Relaxed surfaces of Al2SiO5 (Pnnm)

Miller indices refer to the conventional cell with roughly a = 7.8 Å, b = 7.9 Å, c = 5.6 Å. A slab's termination, or an adsorbate's site, needn't be the most stable one. Unless it was free, the lattice is the bulk crystal's, which may come from another functional.

A (110) slab (16 Al, 40 O and 8 Si atoms), relaxed in r2SCAN:
64
Lattice="5.5577 0 0 0 11.0931 0 0 0 26.5303" pbc="T T F"
O 1.457 0.274 7.109
O 4.101 0.274 7.109
O 2.779 9.067 7.737
Si 2.779 10.71 7.707
Al 0 0.819 7.829
O 0 2.453 8.572
Al 2.779 8.239 9.235
O 0 0.053 9.442
O 2.779 11.079 9.404
O 2.779 6.492 9.777
O 0 6.573 10.103
O 1.357 8.887 10.097
O 4.201 8.887 10.097
Si 0 2.546 10.159
O 0 4.211 10.504
Al 1.43 5.429 10.529
Al 4.128 5.429 10.529
Si 0 8.165 10.546
Al 1.362 10.924 10.552
Al 4.195 10.924 10.552
O 2.779 4.232 10.725
O 1.324 1.889 10.941
O 4.234 1.889 10.941
Al 2.779 2.64 11.699
O 0 10.628 11.806
O 2.779 10.553 11.793
O 0 8.106 12.16
O 1.456 5.904 12.386
O 4.102 5.904 12.386
O 2.779 3.702 13.222
Si 2.779 5.307 13.177
Al 0 9.617 13.249
O 2.779 1.475 13.308
Al 0 6.653 13.281
Si 2.779 10.963 13.354
O 1.456 10.366 14.144
O 4.102 10.366 14.144
O 0 8.164 14.37
O 0 5.642 14.724
O 2.779 5.717 14.737
Al 2.779 2.537 14.832
O 1.324 3.288 15.589
O 4.234 3.288 15.589
O 2.779 0.945 15.805
O 0 0.966 16.027
Al 1.362 5.346 15.979
Al 4.195 5.346 15.979
Si 0 8.105 15.984
Al 1.43 10.841 16.001
Al 4.128 10.841 16.001
Si 0 2.631 16.372
O 1.357 7.383 16.434
O 4.201 7.383 16.434
O 0 9.697 16.427
O 2.779 9.778 16.754
O 0 5.124 17.088
O 2.779 5.191 17.126
Al 2.779 8.03 17.295
O 0 2.724 17.959
Al 0 4.358 18.701
Si 2.779 5.56 18.823
O 2.779 7.203 18.793
O 1.457 4.903 19.421
O 4.101 4.903 19.421
